Relaxed crystal structures

MoMnB2 (I41md), relaxed in r2SCAN:
{"group": "I4_1md", "cell": {"a": 3.067, "c": 16.286}, "sites": [["Mo", "4a", 0, 0, 0.1694], ["Mn", "4a", 0, 0, 0.5625], ["B", "4a", 0, 0, 0.0252], ["B", "4a", 0, 0, 0.7123]]}

MoMnB2 (I41md), no spin, relaxed in r2SCAN:
{"group": "I4_1md", "cell": {"a": 3.011, "c": 16.204}, "sites": [["Mo", "4a", 0, 0, 0.1694], ["Mn", "4a", 0, 0, 0.5606], ["B", "4a", 0, 0, 0.0266], ["B", "4a", 0, 0, 0.7143]]}

CrB (I41/amd), no spin, relaxed in r2SCAN:
{"group": "I4_1/amd", "origin": 2, "cell": {"a": 2.9, "c": 15.594}, "sites": [["Cr", "8e", 0, 0.25, 0.1774], ["B", "8e", 0, 0.25, 0.0327]]}

TaMo2B4 (Immm), relaxed in r2SCAN:
{"group": "Immm", "cell": {"a": 3.089, "b": 3.191, "c": 13.908}, "sites": [["Ta", "2a", 0, 0, 0], ["Mo", "4j", 0.5, 0, 0.1853], ["B", "4i", 0, 0, 0.4344], ["B", "4j", 0.5, 0, 0.3658]]}

Mo2FeB2 (Immm), relaxed in r2SCAN:
{"group": "Immm", "cell": {"a": 7.141, "b": 4.645, "c": 3.122}, "sites": [["Mo", "4f", 0.2032, 0.5, 0], ["Fe", "2a", 0, 0, 0], ["B", "4h", 0, 0.3042, 0.5]]}
